Relaxed surfaces of Cu8Sn (I4/mmm)

Miller indices refer to the conventional cell with roughly a = 8.0 Å, c = 3.7 Å. A slab's termination, or an adsorbate's site, needn't be the most stable one. Unless it was free, the lattice is the bulk crystal's, which may come from another functional.

A (301) slab (32 Cu and 4 Sn atoms), relaxed in RPBE:
36
Lattice="7.9982 0 0 3.9991 6.994 0 0 0 20.9427" pbc="T T F"
Sn 3.999 0.748 6.83
Cu 2.581 3.091 7.211
Cu 5.417 3.091 7.211
Cu 3.999 5.473 7.239
Cu 1.291 0.757 7.296
Cu 6.707 0.757 7.296
Cu 7.998 3.081 7.282
Cu 6.66 5.371 7.28
Cu 9.337 5.371 7.28
Cu 7.998 1.585 9.335
Cu 2.661 1.465 9.432
Cu 5.337 1.465 9.432
Sn 3.999 3.842 9.397
Cu 6.726 3.878 9.383
Cu 9.271 3.878 9.383
Cu 5.415 6.218 9.355
Cu 7.998 6.207 9.421
Cu 10.581 6.218 9.355
Sn 7.998 0.013 11.546
Cu 6.66 2.391 11.51
Cu 9.336 2.391 11.51
Cu 7.998 4.643 11.522
Cu 3.999 2.271 11.608
Cu 5.415 4.632 11.588
Cu 10.581 4.632 11.588
Cu 6.726 6.972 11.56
Cu 9.271 6.972 11.56
Cu 2.708 3.098 13.647
Cu 5.29 3.098 13.647
Cu 1.418 0.764 13.731
Cu 3.999 0.775 13.661
Cu 6.58 0.764 13.731
Cu 3.999 5.376 13.704
Cu 6.66 5.479 13.662
Cu 9.337 5.479 13.662
Sn 7.998 3.108 14.113

A (301) slab with H added as an adsorbate (32 Cu, 1 H and 4 Sn atoms), relaxed in RPBE with the first 18 atoms held:
37
Lattice="7.9982 0 0 3.9991 6.994 0 0 0 20.9427" pbc="T T F"
Sn 3.999 0.748 5.58
Cu 1.291 0.757 6.046
Cu 6.707 0.757 6.046
Cu 2.581 3.091 5.961
Cu 5.417 3.091 5.961
Cu 7.998 3.081 6.032
Cu 6.66 5.371 6.03
Cu 9.337 5.371 6.03
Cu 3.999 5.473 5.989
Cu 7.998 1.585 8.085
Sn 3.999 3.842 8.147
Cu 6.726 3.878 8.133
Cu 9.271 3.878 8.133
Cu 5.415 6.218 8.105
Cu 10.581 6.218 8.105
Cu 2.661 1.465 8.182
Cu 5.337 1.465 8.182
Cu 7.998 6.207 8.171
Cu 6.652 2.39 10.238
Sn 0.013 0.019 10.332
Cu 9.351 2.376 10.281
Cu 10.58 4.632 10.329
Cu 7.992 4.653 10.293
Cu 6.728 6.969 10.275
Cu 9.265 6.98 10.331
Cu 3.996 2.26 10.381
Cu 5.42 4.641 10.361
Cu 2.705 3.128 12.407
Cu 5.283 3.098 12.408
Cu 9.359 5.475 12.418
Cu 3.982 0.773 12.466
Cu 6.565 0.776 12.49
Cu 3.98 5.369 12.471
Cu 6.655 5.491 12.476
Cu 1.397 0.776 12.573
Sn 7.993 3.117 12.834
H 6.695 6.975 13.39

A (301) slab with H added as an adsorbate (32 Cu, 1 H and 4 Sn atoms), relaxed in RPBE with the first 18 atoms held:
37
Lattice="7.9982 0 0 3.9991 6.994 0 0 0 20.9427" pbc="T T F"
Sn 3.999 0.748 5.58
Cu 1.291 0.757 6.046
Cu 6.707 0.757 6.046
Cu 2.581 3.091 5.961
Cu 5.417 3.091 5.961
Cu 7.998 3.081 6.032
Cu 6.66 5.371 6.03
Cu 9.337 5.371 6.03
Cu 3.999 5.473 5.989
Cu 7.998 1.585 8.085
Sn 3.999 3.842 8.147
Cu 6.726 3.878 8.133
Cu 9.271 3.878 8.133
Cu 5.415 6.218 8.105
Cu 10.581 6.218 8.105
Cu 2.661 1.465 8.182
Cu 5.337 1.465 8.182
Cu 7.998 6.207 8.171
Cu 6.649 2.39 10.249
Sn 7.995 0.014 10.3
Cu 9.343 2.373 10.281
Cu 5.414 4.631 10.327
Cu 7.985 4.653 10.295
Cu 6.72 6.976 10.306
Cu 9.264 6.974 10.309
Cu 3.99 2.274 10.362
Cu 10.6 4.632 10.378
Cu 3.995 0.79 12.41
Cu 2.705 3.089 12.42
Cu 5.277 3.083 12.398
Cu 9.321 5.496 12.42
Cu 6.548 0.783 12.469
Cu 3.979 5.384 12.516
Cu 6.649 5.484 12.473
Cu 1.405 0.765 12.562
Sn 7.994 3.119 12.822
H 5.303 6.192 13.341

A (301) slab with H added as an adsorbate (32 Cu, 1 H and 4 Sn atoms), relaxed in RPBE with the first 18 atoms held:
37
Lattice="7.9982 0 0 3.9991 6.994 0 0 0 20.9427" pbc="T T F"
Sn 3.999 0.748 5.58
Cu 1.291 0.757 6.046
Cu 6.707 0.757 6.046
Cu 2.581 3.091 5.961
Cu 5.417 3.091 5.961
Cu 7.998 3.081 6.032
Cu 6.66 5.371 6.03
Cu 9.337 5.371 6.03
Cu 3.999 5.473 5.989
Cu 7.998 1.585 8.085
Sn 3.999 3.842 8.147
Cu 6.726 3.878 8.133
Cu 9.271 3.878 8.133
Cu 5.415 6.218 8.105
Cu 10.581 6.218 8.105
Cu 2.661 1.465 8.182
Cu 5.337 1.465 8.182
Cu 7.998 6.207 8.171
Sn 7.998 0.013 10.254
Cu 6.66 2.378 10.286
Cu 9.337 2.378 10.286
Cu 7.998 4.655 10.257
Cu 6.714 6.992 10.332
Cu 9.282 6.992 10.332
Cu 3.999 2.277 10.363
Cu 5.409 4.636 10.364
Cu 10.587 4.636 10.364
Cu 3.999 0.792 12.425
Cu 2.707 3.088 12.418
Cu 5.291 3.088 12.418
Cu 6.68 5.499 12.413
Cu 9.316 5.499 12.413
Cu 3.999 5.383 12.501
Cu 1.384 0.753 12.558
Cu 6.614 0.753 12.558
Sn 7.998 3.166 12.823
H 3.999 6.915 13.322
